Relaxed structures: SrAgSi3

Biaxial strain was applied to SrAgSi3 in the (110) plane. Positive strain is tensile. The atoms and the rest of the lattice relaxed, so that the only stress is the imposed one.

SrAgSi3 (I4mm), relaxed in PBEsol+D3(BJ) (VASP):
{"group": "I4mm", "cell": {"a": 4.301, "c": 9.999}, "sites": [["Ag", "2a", 0, 0, 0.6327], ["Si", "2a", 0, 0, 0.3855], ["Si", "4b", 0, 0.5, 0.2636], ["Sr", "2a", 0, 0, 0.0058]]}

SrAgSi3 (I4mm), relaxed in r2SCAN+D3(BJ) (our DFT code):
{"group": "I4mm", "cell": {"a": 4.358, "c": 10.182}, "sites": [["Ag", "2a", 0, 0, 0.6327], ["Si", "2a", 0, 0, 0.384], ["Si", "4b", 0, 0.5, 0.2638], ["Sr", "2a", 0, 0, 0.0068]]}

SrAgSi3 (I4mm), relaxed in r2SCAN-L (VASP):
{"group": "I4mm", "cell": {"a": 4.399, "c": 10.282}, "sites": [["Ag", "2a", 0, 0, 0.6324], ["Si", "2a", 0, 0, 0.3829], ["Si", "4b", 0, 0.5, 0.2643], ["Sr", "2a", 0, 0, 0.0072]]}

SrAgSi3 (I4mm), -1.2% biaxial strain in the (110) plane, relaxed in r2SCAN (our DFT code):
{"group": "Fmm2", "cell": {"a": 6.129, "b": 6.278, "c": 10.126}, "sites": [["Ag", "4a", 0, 0, 0.6337], ["Si", "4a", 0, 0, 0.3834], ["Si", "8b", 0.25, 0.25, 0.2635], ["Sr", "4a", 0, 0, 0.0072]]}

SrAgSi3 (I4mm), -1.2% biaxial strain in the (110) plane, relaxed in PBEsol (our DFT code):
{"group": "Fmm2", "cell": {"a": 6.089, "b": 6.239, "c": 9.997}, "sites": [["Ag", "4a", 0, 0, 0.6342], ["Si", "4a", 0, 0, 0.3846], ["Si", "8b", 0.25, 0.25, 0.2632], ["Sr", "4a", 0, 0, 0.0061]]}

SrAgSi3 (I4mm), -1.2% biaxial strain in the (110) plane, relaxed in PBEsol+D3(BJ) (VASP):
{"group": "Fmm2", "cell": {"a": 6.01, "b": 6.156, "c": 9.877}, "sites": [["Ag", "4a", 0, 0, 0.6333], ["Si", "4a", 0, 0, 0.385], ["Si", "8b", 0.25, 0.25, 0.2634], ["Sr", "4a", 0, 0, 0.0061]]}

SrAgSi3 (I4mm), -1.2% biaxial strain in the (110) plane, relaxed in r2SCAN+D3(BJ) (our DFT code):
{"group": "Fmm2", "cell": {"a": 6.089, "b": 6.238, "c": 10.06}, "sites": [["Ag", "4a", 0, 0, 0.6333], ["Si", "4a", 0, 0, 0.3836], ["Si", "8b", 0.25, 0.25, 0.2636], ["Sr", "4a", 0, 0, 0.007]]}

SrAgSi3 (I4mm), -1.2% biaxial strain in the (110) plane, relaxed in r2SCAN-L (VASP):
{"group": "Fmm2", "cell": {"a": 6.146, "b": 6.305, "c": 10.159}, "sites": [["Ag", "4a", 0, 0, 0.633], ["Si", "4a", 0, 0, 0.3823], ["Si", "8b", 0.25, 0.25, 0.2641], ["Sr", "4a", 0, 0, 0.0076]]}

SrAgSi3 (I4mm), -1.2% biaxial strain in the (110) plane, relaxed in HSE06 (our DFT code):
{"group": "Fmm2", "cell": {"a": 6.099, "b": 6.243, "c": 10.237}, "sites": [["Ag", "4a", 0, 0, 0.6321], ["Si", "4a", 0, 0, 0.384], ["Si", "8b", 0.25, 0.25, 0.2643], ["Sr", "4a", 0, 0, 0.0064]]}

SrAgSi3 (I4mm), +1.2% biaxial strain in the (110) plane, relaxed in r2SCAN (our DFT code):
{"group": "Fmm2", "cell": {"a": 6.134, "b": 6.277, "c": 10.372}, "sites": [["Ag", "4a", 0, 0, 0.3674], ["Si", "4a", 0, 0, 0.6162], ["Si", "8b", 0.25, 0.25, 0.2361], ["Sr", "4a", 0, 0, 0.9931]]}

SrAgSi3 (I4mm), +1.2% biaxial strain in the (110) plane, relaxed in PBEsol (our DFT code):
{"group": "Fmm2", "cell": {"a": 6.095, "b": 6.237, "c": 10.24}, "sites": [["Ag", "4a", 0, 0, 0.3669], ["Si", "4a", 0, 0, 0.6148], ["Si", "8b", 0.25, 0.25, 0.2364], ["Sr", "4a", 0, 0, 0.9943]]}

SrAgSi3 (I4mm), +1.2% biaxial strain in the (110) plane, relaxed in PBEsol+D3(BJ) (VASP):
{"group": "Fmm2", "cell": {"a": 6.014, "b": 6.156, "c": 10.117}, "sites": [["Ag", "4a", 0, 0, 0.3679], ["Si", "4a", 0, 0, 0.6142], ["Si", "8b", 0.25, 0.25, 0.2362], ["Sr", "4a", 0, 0, 0.9942]]}

SrAgSi3 (I4mm), +1.2% biaxial strain in the (110) plane, relaxed in r2SCAN+D3(BJ) (our DFT code):
{"group": "Fmm2", "cell": {"a": 6.093, "b": 6.237, "c": 10.304}, "sites": [["Ag", "4a", 0, 0, 0.3678], ["Si", "4a", 0, 0, 0.6157], ["Si", "8b", 0.25, 0.25, 0.236], ["Sr", "4a", 0, 0, 0.9933]]}

SrAgSi3 (I4mm), +1.2% biaxial strain in the (110) plane, relaxed in r2SCAN-L (VASP):
{"group": "Fmm2", "cell": {"a": 6.147, "b": 6.296, "c": 10.405}, "sites": [["Ag", "4a", 0, 0, 0.3682], ["Si", "4a", 0, 0, 0.6169], ["Si", "8b", 0.25, 0.25, 0.2354], ["Sr", "4a", 0, 0, 0.9929]]}

SrAgSi3 (I4mm), +1.2% biaxial strain in the (110) plane, relaxed in HSE06 (our DFT code):
{"group": "Fmm2", "cell": {"a": 6.109, "b": 6.247, "c": 10.486}, "sites": [["Ag", "4a", 0, 0, 0.369], ["Si", "4a", 0, 0, 0.6156], ["Si", "8b", 0.25, 0.25, 0.2352], ["Sr", "4a", 0, 0, 0.9938]]}

SrAgSi3 (I4mm), +2.4% biaxial strain in the (110) plane, relaxed in r2SCAN (our DFT code):
{"group": "Fmm2", "cell": {"a": 6.078, "b": 6.352, "c": 10.495}, "sites": [["Ag", "4a", 0, 0, 0.3676], ["Si", "4a", 0, 0, 0.6163], ["Si", "8b", 0.25, 0.25, 0.2359], ["Sr", "4a", 0, 0, 0.9931]]}

SrAgSi3 (I4mm), +2.4% biaxial strain in the (110) plane, relaxed in PBEsol (our DFT code):
{"group": "Fmm2", "cell": {"a": 6.035, "b": 6.311, "c": 10.361}, "sites": [["Ag", "4a", 0, 0, 0.3673], ["Si", "4a", 0, 0, 0.6147], ["Si", "8b", 0.25, 0.25, 0.2363], ["Sr", "4a", 0, 0, 0.9943]]}

SrAgSi3 (I4mm), +2.4% biaxial strain in the (110) plane, relaxed in PBEsol+D3(BJ) (VASP):
{"group": "Fmm2", "cell": {"a": 5.953, "b": 6.229, "c": 10.237}, "sites": [["Ag", "4a", 0, 0, 0.3684], ["Si", "4a", 0, 0, 0.614], ["Si", "8b", 0.25, 0.25, 0.2361], ["Sr", "4a", 0, 0, 0.9941]]}

SrAgSi3 (I4mm), +2.4% biaxial strain in the (110) plane, relaxed in r2SCAN+D3(BJ) (our DFT code):
{"group": "Fmm2", "cell": {"a": 6.032, "b": 6.311, "c": 10.426}, "sites": [["Ag", "4a", 0, 0, 0.3682], ["Si", "4a", 0, 0, 0.6157], ["Si", "8b", 0.25, 0.25, 0.2358], ["Sr", "4a", 0, 0, 0.9932]]}

SrAgSi3 (I4mm), +2.4% biaxial strain in the (110) plane, relaxed in r2SCAN-L (VASP):
{"group": "Fmm2", "cell": {"a": 6.09, "b": 6.37, "c": 10.529}, "sites": [["Ag", "4a", 0, 0, 0.3686], ["Si", "4a", 0, 0, 0.617], ["Si", "8b", 0.25, 0.25, 0.2351], ["Sr", "4a", 0, 0, 0.9931]]}

SrAgSi3 (I4mm), +2.4% biaxial strain in the (110) plane, relaxed in HSE06 (our DFT code):
{"group": "Fmm2", "cell": {"a": 6.049, "b": 6.321, "c": 10.611}, "sites": [["Ag", "4a", 0, 0, 0.3693], ["Si", "4a", 0, 0, 0.6158], ["Si", "8b", 0.25, 0.25, 0.2349], ["Sr", "4a", 0, 0, 0.9939]]}

SrAgSi3 (I4mm), +2.4% biaxial strain in the (110) plane, other dimensions held, relaxed in r2SCAN (our DFT code):
{"group": "Fmm2", "cell": {"a": 6.203, "b": 6.352, "c": 10.495}, "sites": [["Ag", "4a", 0, 0, 0.3664], ["Si", "4a", 0, 0, 0.6168], ["Si", "8b", 0.25, 0.25, 0.2363], ["Sr", "4a", 0, 0, 0.993]]}

SrAgSi3 (I4mm), +2.4% biaxial strain in the (110) plane, other dimensions held, relaxed in PBEsol (our DFT code):
{"group": "Fmm2", "cell": {"a": 6.163, "b": 6.311, "c": 10.361}, "sites": [["Ag", "4a", 0, 0, 0.3661], ["Si", "4a", 0, 0, 0.6153], ["Si", "8b", 0.25, 0.25, 0.2366], ["Sr", "4a", 0, 0, 0.9942]]}

SrAgSi3 (I4mm), +2.4% biaxial strain in the (110) plane, other dimensions held, relaxed in PBEsol+D3(BJ) (VASP):
{"group": "Fmm2", "cell": {"a": 6.083, "b": 6.229, "c": 10.237}, "sites": [["Ag", "4a", 0, 0, 0.3673], ["Si", "4a", 0, 0, 0.6147], ["Si", "8b", 0.25, 0.25, 0.2364], ["Sr", "4a", 0, 0, 0.9941]]}

SrAgSi3 (I4mm), +2.4% biaxial strain in the (110) plane, other dimensions held, relaxed in r2SCAN+D3(BJ) (our DFT code):
{"group": "Fmm2", "cell": {"a": 6.163, "b": 6.311, "c": 10.426}, "sites": [["Ag", "4a", 0, 0, 0.367], ["Si", "4a", 0, 0, 0.6163], ["Si", "8b", 0.25, 0.25, 0.2361], ["Sr", "4a", 0, 0, 0.9932]]}

SrAgSi3 (I4mm), +2.4% biaxial strain in the (110) plane, other dimensions held, relaxed in r2SCAN-L (VASP):
{"group": "Fmm2", "cell": {"a": 6.221, "b": 6.37, "c": 10.529}, "sites": [["Ag", "4a", 0, 0, 0.3673], ["Si", "4a", 0, 0, 0.6175], ["Si", "8b", 0.25, 0.25, 0.2355], ["Sr", "4a", 0, 0, 0.9929]]}

SrAgSi3 (I4mm), +2.4% biaxial strain in the (110) plane, other dimensions held, relaxed in HSE06 (our DFT code):
{"group": "Fmm2", "cell": {"a": 6.173, "b": 6.321, "c": 10.611}, "sites": [["Ag", "4a", 0, 0, 0.3683], ["Si", "4a", 0, 0, 0.6163], ["Si", "8b", 0.25, 0.25, 0.2353], ["Sr", "4a", 0, 0, 0.9938]]}
